Relaxed structures: Pt3Sn(111) on NaTaO3(001) (orthorhombic perovskite structure)

The metal film is strained to fit the substrate, and the learned potential PET-MAD placed it. DFT then relaxed the substrate's upper half and the film's two nearest planes, with the rest of the film rigid.

The interface (24 Na, 72 O, 60 Pt, 20 Sn and 24 Ta atoms), relaxed in r2SCAN+rVV10:
200
Lattice="5.5038 0 0 0 23.2274 0 0 0 30.9332" pbc="T T F"
O 1.671 0.068 5.5
O 1.671 3.806 5.5
O 1.671 7.81 5.5
O 1.671 11.549 5.5
O 1.671 15.553 5.5
O 1.671 19.291 5.5
Na 2.884 5.808 6.002
Na 2.884 13.55 6.002
Na 2.884 21.293 6.002
O 5.296 5.808 6.092
O 5.296 13.551 6.092
O 5.296 21.293 6.092
Na 2.881 1.936 6.284
Na 2.881 9.679 6.284
Na 2.881 17.421 6.284
O 5.274 1.937 6.453
Ta 0.219 3.908 6.546
Ta 0.219 7.707 6.546
O 5.274 9.679 6.453
Ta 0.219 11.651 6.546
Ta 0.219 15.45 6.546
O 5.274 17.422 6.453
Ta 0.219 19.393 6.546
Ta 0.219 23.192 6.546
O 3.812 4.049 7.518
O 3.812 7.566 7.518
O 3.812 11.791 7.518
O 3.812 15.309 7.518
O 3.812 19.534 7.518
O 3.812 23.052 7.518
O 1.047 4.083 8.182
O 1.047 7.533 8.182
O 1.047 11.825 8.182
O 1.047 15.275 8.182
O 1.047 19.568 8.182
O 1.047 23.018 8.182
O 2.613 1.936 8.829
O 2.613 9.679 8.829
O 2.613 17.421 8.829
Ta 2.897 0.017 9.145
Ta 2.897 3.856 9.145
Ta 2.897 7.759 9.145
Ta 2.897 11.598 9.145
Ta 2.897 15.502 9.145
Ta 2.897 19.341 9.145
Na 0.255 1.936 9.333
Na 5.495 5.808 9.321
Na 0.255 9.679 9.333
Na 5.495 13.55 9.321
Na 0.255 17.421 9.333
Na 5.495 21.293 9.321
O 2.808 5.807 9.508
O 2.808 13.55 9.508
O 2.808 21.292 9.508
O 4.342 0.29 10.346
O 4.342 3.581 10.346
O 4.342 8.032 10.346
O 4.342 11.324 10.346
O 4.342 15.775 10.346
O 4.342 19.066 10.346
O 1.606 0.226 10.816
O 1.583 3.638 10.812
O 1.591 7.996 10.805
O 1.599 11.407 10.843
O 1.613 15.712 10.845
O 1.603 19.109 10.833
O 5.488 13.56 11.596
O 0.01 21.274 11.635
O 0.01 5.812 11.659
Na 2.735 13.547 11.795
Na 2.983 17.43 11.849
Na 2.754 21.276 11.822
Na 2.987 1.95 11.855
Na 2.741 5.776 11.858
Na 2.968 9.683 11.859
Ta 0.152 0.004 12.004
Ta 0.118 3.853 12.009
Ta 0.12 7.755 11.977
Ta 0.099 11.62 11.991
Ta 0.115 15.481 11.979
Ta 0.13 19.349 11.997
O 5.419 1.923 12.319
O 5.377 9.704 12.289
O 5.372 17.405 12.286
O 3.784 7.581 12.925
O 3.797 23.019 12.915
O 3.79 4.022 12.967
O 3.765 11.886 12.998
O 3.778 15.258 12.99
O 3.785 19.53 12.994
O 1.148 4.07 13.589
O 1.089 7.581 13.59
O 0.987 11.866 13.648
O 1.067 19.529 13.63
O 1.107 22.991 13.609
O 0.983 15.251 13.654
O 2.532 9.719 14.358
O 2.459 17.388 14.475
O 2.645 1.911 14.604
Ta 2.926 3.901 14.643
Ta 2.934 7.775 14.563
Ta 2.839 11.648 14.591
Ta 2.858 15.45 14.57
Ta 2.921 19.332 14.613
Ta 3.015 23.174 14.573
Na 0.216 9.806 14.673
Na 0.168 17.278 14.659
Na 0.238 1.858 14.921
O 2.716 5.866 14.872
Na 0.241 5.914 14.974
O 2.677 21.237 14.994
O 2.547 13.566 15.081
Na 0.194 21.195 15.186
Na 0.052 13.561 15.276
O 4.643 3.88 15.41
O 4.554 8.027 15.454
O 4.529 23.181 15.549
O 4.464 18.952 15.58
O 4.325 11.44 15.655
O 4.26 15.653 15.732
Pt 2.099 4.097 17.519
Sn 4.859 4.062 17.458
Sn 4.906 8.468 17.5
Pt 1.225 11.175 17.514
Pt 2.084 8.591 17.552
Sn 4.886 18.221 17.618
Pt 4.029 10.879 17.709
Pt 2.077 18.084 17.868
Pt 3.451 1.879 18.018
Sn 2.4 13.444 18.047
Pt 3.751 15.874 17.956
Pt 0.735 1.878 18.061
Pt 0.767 6.308 18.131
Pt 0.729 20.435 18.123
Sn 2.073 22.75 18.08
Pt 4.834 22.76 18.065
Pt 3.468 6.308 18.168
Pt 0.975 15.688 18.154
Pt 3.468 20.399 18.235
Pt 5.072 13.301 18.294
Sn 2.151 10.195 19.827
Pt 4.803 10.161 20.224
Sn 4.745 0.986 20.304
Pt 3.401 17.134 20.429
Sn 1.958 19.464 20.365
Pt 2.017 0.974 20.516
Pt 0.764 3.308 20.517
Pt 2.129 5.599 20.485
Sn 4.925 5.628 20.455
Pt 3.537 7.887 20.528
Sn 4.811 14.834 20.457
Pt 3.472 3.309 20.557
Pt 0.823 8.002 20.571
Pt 3.541 12.476 20.571
Pt 2.036 14.785 20.631
Pt 0.639 17.144 20.628
Pt 4.731 19.498 20.613
Pt 0.556 21.883 20.585
Pt 3.317 21.857 20.638
Pt 0.815 12.341 20.656
Sn 0.747 2.276 22.993
Pt 3.499 2.276 22.993
Pt 1.847 4.598 22.993
Pt 4.599 4.598 22.993
Pt 0.196 6.921 22.993
Sn 2.948 6.921 22.993
Pt 1.297 9.244 22.993
Pt 4.049 9.244 22.993
Pt 2.398 11.567 22.993
Sn 5.15 11.567 22.993
Pt 0.747 13.889 22.993
Pt 3.499 13.889 22.993
Sn 1.848 16.212 22.993
Pt 4.599 16.212 22.993
Pt 0.196 18.535 22.993
Pt 2.948 18.535 22.993
Pt 1.297 20.858 22.993
Sn 4.049 20.858 22.993
Pt 2.398 23.18 22.993
Pt 5.15 23.18 22.993
Pt 2.214 1.502 25.308
Pt 4.966 1.502 25.308
Pt 0.563 3.824 25.308
Sn 3.315 3.824 25.308
Pt 1.664 6.147 25.308
Pt 4.416 6.147 25.308
Sn 0.013 8.47 25.308
Pt 2.765 8.47 25.308
Pt 1.114 10.793 25.308
Pt 3.865 10.793 25.308
Sn 2.214 13.115 25.308
Pt 4.966 13.115 25.308
Pt 0.563 15.438 25.308
Pt 3.315 15.438 25.308
Pt 1.664 17.761 25.308
Sn 4.416 17.761 25.308
Pt 0.013 20.083 25.308
Pt 2.765 20.083 25.308
Sn 1.114 22.406 25.308
Pt 3.865 22.406 25.308

The strained film alone (60 Pt and 20 Sn atoms), relaxed in r2SCAN+rVV10:
80
Lattice="5.5038 0 0 0 23.2274 0 0 0 30.9332" pbc="T T F"
Sn 4.839 4.015 17.304
Sn 4.825 8.696 17.842
Sn 2.073 13.338 17.807
Sn 2.08 22.655 17.784
Pt 3.446 1.792 17.907
Sn 4.827 17.989 17.856
Pt 0.721 1.81 18.004
Pt 4.838 22.671 18.017
Pt 2.122 4.071 18.082
Pt 0.707 6.286 18.052
Pt 3.464 6.326 18.072
Pt 2.042 8.632 18.075
Pt 0.713 10.998 18.149
Pt 3.429 10.977 18.095
Pt 4.808 13.306 18.14
Pt 0.699 20.334 18.108
Pt 0.688 15.645 18.19
Pt 3.448 15.647 18.192
Pt 2.075 17.983 18.159
Pt 3.456 20.329 18.179
Sn 4.75 0.964 20.201
Pt 2.031 0.931 20.438
Sn 4.897 5.556 20.382
Sn 2.116 10.198 20.424
Sn 1.969 19.538 20.405
Pt 3.442 3.248 20.54
Pt 0.735 3.256 20.503
Pt 2.135 5.554 20.469
Pt 3.518 7.85 20.502
Pt 0.786 7.87 20.533
Pt 4.845 10.168 20.504
Sn 4.795 14.841 20.451
Pt 0.703 12.507 20.58
Pt 3.459 12.508 20.572
Pt 2.044 14.841 20.609
Pt 0.622 17.187 20.608
Pt 3.38 17.2 20.594
Pt 4.758 19.534 20.588
Pt 0.576 21.896 20.585
Pt 3.341 21.855 20.605
Sn 0.747 2.276 22.993
Pt 3.499 2.276 22.993
Pt 1.847 4.598 22.993
Pt 4.599 4.598 22.993
Pt 0.196 6.921 22.993
Sn 2.948 6.921 22.993
Pt 1.297 9.244 22.993
Pt 4.049 9.244 22.993
Pt 2.398 11.567 22.993
Sn 5.15 11.567 22.993
Pt 0.747 13.889 22.993
Pt 3.499 13.889 22.993
Sn 1.848 16.212 22.993
Pt 4.599 16.212 22.993
Pt 0.196 18.535 22.993
Pt 2.948 18.535 22.993
Pt 1.297 20.858 22.993
Sn 4.049 20.858 22.993
Pt 2.398 23.18 22.993
Pt 5.15 23.18 22.993
Pt 2.214 1.502 25.308
Pt 4.966 1.502 25.308
Pt 0.563 3.824 25.308
Sn 3.315 3.824 25.308
Pt 1.664 6.147 25.308
Pt 4.416 6.147 25.308
Sn 0.013 8.47 25.308
Pt 2.765 8.47 25.308
Pt 1.114 10.793 25.308
Pt 3.865 10.793 25.308
Sn 2.214 13.115 25.308
Pt 4.966 13.115 25.308
Pt 0.563 15.438 25.308
Pt 3.315 15.438 25.308
Pt 1.664 17.761 25.308
Sn 4.416 17.761 25.308
Pt 0.013 20.083 25.308
Pt 2.765 20.083 25.308
Sn 1.114 22.406 25.308
Pt 3.865 22.406 25.308

The substrate's slab alone (24 Na, 72 O and 24 Ta atoms), relaxed in r2SCAN+rVV10:
120
Lattice="5.5038 0 0 0 23.2274 0 0 0 30.9332" pbc="T T F"
O 1.671 0.068 5.5
O 1.671 3.806 5.5
O 1.671 7.81 5.5
O 1.671 11.549 5.5
O 1.671 15.553 5.5
O 1.671 19.291 5.5
Na 2.884 5.808 6.002
Na 2.884 13.55 6.002
Na 2.884 21.293 6.002
O 5.296 5.808 6.092
O 5.296 13.551 6.092
O 5.296 21.293 6.092
Na 2.881 1.936 6.284
Na 2.881 9.679 6.284
Na 2.881 17.421 6.284
O 5.274 1.937 6.453
Ta 0.219 3.908 6.546
Ta 0.219 7.707 6.546
O 5.274 9.679 6.453
Ta 0.219 11.651 6.546
Ta 0.219 15.45 6.546
O 5.274 17.422 6.453
Ta 0.219 19.393 6.546
Ta 0.219 23.192 6.546
O 3.812 4.049 7.518
O 3.812 7.566 7.518
O 3.812 11.791 7.518
O 3.812 15.309 7.518
O 3.812 19.534 7.518
O 3.812 23.052 7.518
O 1.047 4.083 8.182
O 1.047 7.533 8.182
O 1.047 11.825 8.182
O 1.047 15.275 8.182
O 1.047 19.568 8.182
O 1.047 23.018 8.182
O 2.613 1.936 8.829
O 2.613 9.679 8.829
O 2.613 17.421 8.829
Ta 2.897 0.017 9.145
Ta 2.897 3.856 9.145
Ta 2.897 7.759 9.145
Ta 2.897 11.598 9.145
Ta 2.897 15.502 9.145
Ta 2.897 19.341 9.145
Na 0.255 1.936 9.333
Na 5.495 5.808 9.321
Na 0.255 9.679 9.333
Na 5.495 13.55 9.321
Na 0.255 17.421 9.333
Na 5.495 21.293 9.321
O 2.808 5.807 9.508
O 2.808 13.55 9.508
O 2.808 21.292 9.508
O 4.342 0.29 10.346
O 4.342 3.581 10.346
O 4.342 8.032 10.346
O 4.342 11.324 10.346
O 4.342 15.775 10.346
O 4.342 19.066 10.346
O 1.609 0.236 10.83
O 1.609 3.636 10.83
O 1.609 7.978 10.83
O 1.609 11.378 10.83
O 1.609 15.721 10.83
O 1.609 19.121 10.83
O 0.004 5.807 11.639
O 0.004 13.549 11.639
O 0.004 21.291 11.639
Na 3 1.935 11.806
Na 2.758 5.806 11.805
Na 3 9.678 11.806
Na 2.758 13.549 11.805
Na 3 17.42 11.806
Na 2.758 21.291 11.805
Ta 0.135 0.009 12.004
Ta 0.134 3.861 12.004
Ta 0.135 7.751 12.004
Ta 0.134 11.604 12.004
Ta 0.135 15.494 12.004
Ta 0.134 19.346 12.004
O 5.371 1.935 12.289
O 5.371 9.677 12.289
O 5.371 17.42 12.289
O 3.779 4.06 12.96
O 3.779 7.553 12.96
O 3.779 11.802 12.96
O 3.779 15.295 12.96
O 3.779 19.545 12.96
O 3.779 23.038 12.96
O 1.031 4.051 13.641
O 1.031 7.562 13.641
O 1.031 11.793 13.641
O 1.031 15.304 13.641
O 1.031 19.536 13.641
O 1.031 23.047 13.641
Ta 2.949 3.904 14.597
Ta 2.949 7.708 14.597
Ta 2.949 11.646 14.597
Ta 2.949 15.451 14.597
Ta 2.949 19.389 14.597
Ta 2.949 23.193 14.597
O 2.494 1.935 14.695
O 2.494 9.677 14.695
O 2.494 17.42 14.695
Na 0.106 1.935 14.867
Na 0.106 9.677 14.867
Na 0.106 17.42 14.867
O 2.53 5.806 15.042
O 2.53 13.549 15.042
O 2.53 21.291 15.042
Na 0.108 5.806 15.152
Na 0.108 13.549 15.152
Na 0.108 21.291 15.152
O 4.395 0.067 15.649
O 4.395 3.802 15.649
O 4.395 7.81 15.649
O 4.395 11.545 15.649
O 4.395 15.552 15.649
O 4.395 19.287 15.649

The strained film alone (60 Pt and 20 Sn atoms), relaxed in r2SCAN+rVV10:
80
Lattice="5.5038 0 0 0 23.2274 0 0 0 30.9332" pbc="T T F"
Sn 4.536 3.982 17.162
Sn 1.234 8.627 17.162
Sn 3.435 13.273 17.162
Sn 0.133 17.918 17.162
Sn 2.335 22.564 17.162
Pt 1.616 3.812 17.727
Pt 3.818 8.457 17.727
Pt 0.515 13.103 17.727
Pt 2.717 17.748 17.727
Pt 4.918 22.394 17.727
Pt 0.761 1.38 17.816
Pt 3.51 1.7 17.823
Pt 2.962 6.025 17.816
Pt 0.207 6.346 17.823
Pt 5.164 10.671 17.816
Pt 2.409 10.991 17.823
Pt 1.862 15.316 17.816
Pt 4.61 15.637 17.823
Pt 4.063 19.962 17.816
Pt 1.308 20.282 17.823
Sn 4.793 0.652 20.04
Sn 1.491 5.298 20.04
Sn 3.692 9.943 20.041
Sn 0.39 14.588 20.04
Sn 2.592 19.234 20.04
Pt 2.138 0.739 20.164
Pt 0.302 2.983 20.164
Pt 3.081 3.136 20.183
Pt 4.34 5.385 20.164
Pt 2.503 7.629 20.164
Pt 5.282 7.782 20.183
Pt 1.038 10.03 20.164
Pt 4.705 12.274 20.164
Pt 1.98 12.427 20.183
Pt 3.239 14.675 20.163
Pt 1.402 16.919 20.165
Pt 4.182 17.073 20.183
Pt 5.441 19.321 20.163
Pt 3.604 21.565 20.164
Pt 0.879 21.718 20.183
Pt 0.683 0.006 22.556
Pt 3.435 0.006 22.556
Sn 1.784 2.329 22.556
Pt 4.536 2.329 22.556
Pt 0.133 4.651 22.556
Pt 2.884 4.651 22.556
Pt 1.233 6.974 22.556
Sn 3.985 6.974 22.556
Pt 2.334 9.297 22.556
Pt 5.086 9.297 22.556
Sn 0.683 11.62 22.556
Pt 3.435 11.62 22.556
Pt 1.784 13.942 22.556
Pt 4.536 13.942 22.556
Pt 0.132 16.265 22.556
Sn 2.884 16.265 22.556
Pt 1.233 18.588 22.556
Pt 3.985 18.588 22.556
Pt 2.334 20.91 22.556
Sn 5.086 20.91 22.556
Pt 0.499 1.554 24.871
Pt 3.251 1.554 24.871
Pt 1.6 3.877 24.871
Sn 4.352 3.877 24.871
Pt 2.701 6.2 24.871
Pt 5.453 6.2 24.871
Sn 1.05 8.523 24.871
Pt 3.802 8.523 24.871
Pt 2.151 10.845 24.871
Pt 4.902 10.845 24.871
Pt 0.499 13.168 24.871
Sn 3.251 13.168 24.871
Pt 1.6 15.491 24.871
Pt 4.352 15.491 24.871
Pt 2.701 17.814 24.871
Sn 5.453 17.814 24.871
Pt 1.05 20.136 24.871
Pt 3.802 20.136 24.871
Sn 2.151 22.459 24.871
Pt 4.902 22.459 24.871
